Relaxed surfaces of Au3GaZn4Al2Li10As10 (C2)

Miller indices refer to the conventional cell with roughly a = 6.0 Å, b = 29.7 Å, c = 6.0 Å, beta = 90.0°. A slab's termination, or an adsorbate's site, needn't be the most stable one. Unless it was free, the lattice is the bulk crystal's, which may come from another functional.

A (13-1) slab (6 Al, 30 As, 9 Au, 3 Ga, 30 Li and 12 Zn atoms), relaxed in r2SCAN with the first 34 atoms held:
90
Lattice="8.4475 0 0 2.134 16.1144 0 0 0 26.303" pbc="T T F"
Li 4.224 8.065 10.992
Li 8.447 8.272 11.081
Al 2.119 14.456 11.428
Au 6.343 14.455 11.428
As 6.303 9.624 11.524
Li 2.104 4.531 11.778
As 2.144 9.526 11.752
Li 6.328 4.706 11.853
Zn 4.224 10.907 12.207
Zn 8.447 10.899 12.204
As 8.516 6.01 12.31
Li 4.209 0.859 12.504
As 4.141 5.938 12.479
Li 8.433 1.264 12.677
Ga 2.104 7.346 12.981
Au 6.328 7.388 12.999
As 6.186 2.407 13.131
As 2.232 2.382 13.189
Li 4.224 13.626 13.369
Li 8.447 13.626 13.369
Au 8.433 3.771 13.749
Al 4.209 3.782 13.754
As 2.109 15.063 13.841
Li 6.328 9.893 14.07
As 6.338 14.96 14.082
Li 2.104 10.274 14.233
Zn 2.09 0.226 14.529
Zn 6.313 0.233 14.533
As 4.346 11.41 14.721
As 8.311 11.412 14.716
Li 8.433 6.406 14.875
Li 4.209 6.613 14.963
Au 2.104 12.796 15.31
Al 6.328 12.796 15.31
Li 4.064 9.753 6.972
Li 8.596 9.664 7.114
As 2.103 11.392 7.474
As 6.362 11.104 7.772
Li 6.237 6.107 7.912
Li 2.219 6.379 8.168
As 4.342 7.685 8.403
As 8.358 7.533 8.555
Zn 4.176 11.963 8.591
Zn 8.506 12.02 8.576
Li 8.437 2.537 8.656
Li 4.228 2.899 8.773
Au 2.15 9.088 8.852
Ga 6.32 8.952 9.073
As 1.975 4.026 9.245
As 6.473 4.011 9.348
Li 4.348 15.313 9.538
Li 8.341 15.316 9.534
Au 4.23 5.42 9.725
Al 8.446 5.38 9.836
As 4.209 0.623 9.954
As 8.44 0.453 10.175
Li 2.108 11.512 10.169
Li 6.345 11.917 10.307
Zn 2.132 1.884 10.585
Zn 6.298 1.861 10.596
As 4.111 13.064 10.865
As 8.572 13.065 10.871
As 2.069 8.003 15.447
Li 6.413 2.932 15.585
Li 2.005 3.018 15.654
As 6.371 7.824 15.787
Zn 4.182 9.25 16.188
Zn 8.466 9.265 16.209
As 4.237 4.36 16.291
Li 2.114 15.306 16.322
Au 2.03 5.668 16.428
Li 6.326 15.574 16.505
Ga 6.298 5.584 16.647
As 8.381 4.339 16.901
Au 4.22 1.999 17.076
As 6.403 0.692 17.16
As 1.99 0.755 17.157
Li 4.21 11.864 17.213
Li 8.446 11.862 17.214
Al 8.39 1.983 17.445
As 6.322 13.372 17.827
Zn 8.473 14.522 18.005
Zn 4.19 14.566 18.013
Li 2.07 7.99 18.133
As 2.116 13.305 18.18
Li 6.348 8.326 18.419
Au 6.317 10.925 18.607
As 4.103 9.634 18.674
As 8.55 9.671 18.705
Al 2.112 10.928 18.772

A (150) slab (6 Al, 30 As, 9 Au, 3 Ga, 30 Li and 12 Zn atoms), relaxed in r2SCAN with the first 30 atoms held:
90
Lattice="5.9827 0 0 -0.0051 21.0168 0 0 0 25.0221" pbc="T T F"
Li 2.988 4.117 11.313
As 1.417 14.818 11.341
Zn 5.98 4.252 11.449
As 1.582 10.642 11.401
Zn 5.978 12.657 11.448
Al 5.976 16.856 11.443
Li 2.984 20.982 11.365
Ga 5.981 0.049 11.45
As 1.582 6.271 11.499
Li 2.987 8.456 11.451
Au 5.979 8.456 11.45
Li 2.985 16.928 11.516
As 1.371 18.949 11.451
As 1.429 2.101 11.557
Li 2.986 12.811 11.603
Li 5.979 10.387 13.392
As 4.55 0.144 13.502
As 4.395 4.29 13.469
Zn 2.987 10.538 13.544
Au 2.986 14.734 13.536
Li 5.978 14.68 13.482
As 4.599 16.852 13.536
Zn 2.989 2.144 13.557
Al 2.988 6.342 13.552
Li 5.98 6.342 13.552
As 4.393 8.394 13.636
As 4.556 12.538 13.608
Au 2.985 18.984 13.584
Li 5.976 19.026 13.626
Li 5.981 2.295 13.709
As 1.432 2.351 6.825
Li 3.086 8.456 6.949
As 1.369 19.14 6.906
Li 3.044 12.75 7.022
As 1.553 14.886 7.064
Li 3.138 16.819 7.105
Li 3.112 4.24 7.16
As 1.589 10.481 7.199
Li 3.825 19.971 7.192
As 1.503 6.361 7.256
Ga 0.319 4.329 7.69
Au 0.371 12.674 7.653
Zn 0.362 8.486 7.788
Zn 0.486 16.924 7.779
Al 0.796 0.263 7.925
Au 2.609 1.888 9.134
As 4.361 8.516 9.231
Zn 2.838 14.71 9.217
Li 5.93 14.663 9.205
Au 2.591 18.564 9.169
As 4.681 0.171 9.278
As 4.503 4.367 9.309
Zn 2.956 6.42 9.344
Al 2.922 10.602 9.28
Li 5.803 18.965 9.326
Li 5.957 10.614 9.384
As 4.349 12.641 9.371
As 4.506 16.789 9.376
Li 5.892 2.316 9.489
Li 5.946 6.49 9.547
Li 2.96 16.75 15.534
Li 2.963 20.933 15.48
Li 2.881 4.249 15.626
As 1.528 6.381 15.598
As 1.412 10.574 15.587
Zn 0.008 0.005 15.67
As 1.561 2.053 15.681
Al 5.915 12.607 15.747
As 1.35 14.718 15.685
Ga 5.933 16.793 15.727
Au 5.768 4.334 15.794
Li 2.957 8.524 15.797
Zn 5.895 8.501 15.776
Li 3.011 12.637 15.763
As 1.407 18.909 15.757
Al 3.413 2.103 17.234
Zn 3.449 6.317 17.213
Zn 3.384 18.958 17.196
Au 3.459 10.493 17.317
Au 3.373 14.746 17.288
As 4.55 0.074 17.726
Li 0.155 2.328 17.845
As 4.564 16.96 17.77
Li 0.137 6.202 17.852
As 4.627 8.274 17.893
As 4.67 12.636 17.858
As 4.323 4.158 18.023
Li 0.137 10.454 17.991
Li 0.09 18.992 18.026
Li 0.074 14.751 18.053

A (021) slab (8 Al, 40 As, 12 Au, 4 Ga, 40 Li and 16 Zn atoms), relaxed in r2SCAN with the first 44 atoms held:
120
Lattice="5.9618 0 0 0.0041 31.9597 0 0 0 25.3153" pbc="T T F"
As 4.377 0.803 10.624
As 1.398 16.783 10.624
Zn 2.982 12.122 10.989
Zn 0.003 28.102 10.989
Li 0.001 11.912 11.074
Li 2.984 27.892 11.074
As 1.503 7.395 11.157
As 4.486 23.375 11.157
Zn 2.981 2.749 11.548
Zn 0.002 18.729 11.548
Li 0 2.543 11.631
Li 2.983 18.522 11.631
As 4.568 13.988 11.751
As 1.589 29.968 11.751
Li 2.982 9.277 12.138
Au 0.001 9.384 12.095
Li 0.003 25.257 12.138
Au 2.984 25.364 12.095
As 4.583 4.62 12.335
As 1.604 20.6 12.335
Au 0 0 12.658
Li 2.981 -0.001 12.658
Li 0.002 15.979 12.658
Au 2.983 15.979 12.658
As 1.61 11.359 12.989
As 4.593 27.339 12.989
Au 2.982 6.573 13.229
Li 0.001 6.727 13.167
Au 0.003 22.553 13.229
Li 2.984 22.707 13.167
As 1.584 1.99 13.564
As 4.567 17.97 13.564
Li 2.983 13.44 13.683
Li 0.004 29.42 13.683
Zn 0.002 13.235 13.766
Zn 2.985 29.214 13.766
Li 2.982 4.047 14.249
As 4.461 8.603 14.15
Li 0.003 20.027 14.249
As 1.482 24.583 14.15
Zn 0.001 3.861 14.324
Zn 2.984 19.841 14.324
As 1.398 15.176 14.693
As 4.381 31.156 14.693
Li 3.424 23.05 6.814
Li 0.569 6.97 6.904
Li 2.429 14.462 7.344
As 4.596 25.135 7.349
As 1.595 9.163 7.373
As 1.768 31.792 7.754
As 4.558 15.65 7.928
Li 0.06 27.163 7.899
Au 0.11 30.037 7.904
Li 3.012 11.11 8.056
Au 2.947 4.647 8.354
As 4.572 6.433 8.403
Au 5.958 20.596 8.357
As 1.59 22.409 8.405
Li 3.099 1.851 8.525
Li 0.003 17.714 8.513
Zn 0.331 10.772 8.643
Zn 3.295 26.707 8.6
Zn 0.343 1.233 9.127
As 1.42 12.931 9.104
As 4.308 28.873 9.135
Al 2.94 8.255 9.182
Zn 3.305 17.279 9.157
Al 5.917 24.237 9.175
Li 0.001 8.325 9.353
Li 2.987 24.29 9.357
As 1.292 3.459 9.663
As 4.288 19.454 9.677
Al 2.872 30.849 9.748
Al 5.897 14.822 9.797
Li 2.987 14.77 10.004
As 4.333 10.184 10.079
As 1.344 26.171 10.055
Li 5.742 30.718 10.287
Ga 5.916 5.504 10.354
Ga 2.94 21.49 10.352
Li 3.008 5.518 10.69
Li 0.043 21.513 10.679
Li 0.05 10.431 14.634
Li 3.043 26.396 14.643
Al 2.962 10.494 14.946
Al 5.945 26.467 14.946
Li 2.756 17.222 15.024
As 1.359 5.791 15.232
Li 0.005 1.208 15.308
As 4.333 21.764 15.256
Al 2.914 1.152 15.517
As 4.277 12.522 15.645
Al 5.85 17.086 15.567
As 1.311 28.486 15.633
Li 3.003 7.648 15.97
Li 0.028 23.642 15.966
As 4.4 3.04 16.209
Ga 5.928 7.745 16.15
Zn 3.328 14.747 16.187
As 1.326 19.059 16.182
Ga 2.947 23.723 16.155
Zn 0.328 30.661 16.157
Zn 3.307 5.195 16.674
Zn 0.313 21.224 16.716
Li 0.115 14.127 16.776
Li 2.98 30.225 16.791
As 1.621 9.572 16.883
Au 5.956 11.357 16.946
As 4.606 25.553 16.885
Au 3.009 27.365 16.942
Li 0.035 4.846 17.242
As 1.575 0.33 17.388
Au 3.092 17.896 17.41
Li 3.048 20.753 17.401
As 4.749 16.144 17.563
Li 5.4 1.504 17.966
As 4.593 6.788 17.961
As 1.633 22.781 17.983
Li 3.335 8.818 18.547
Li 0.279 24.735 18.591
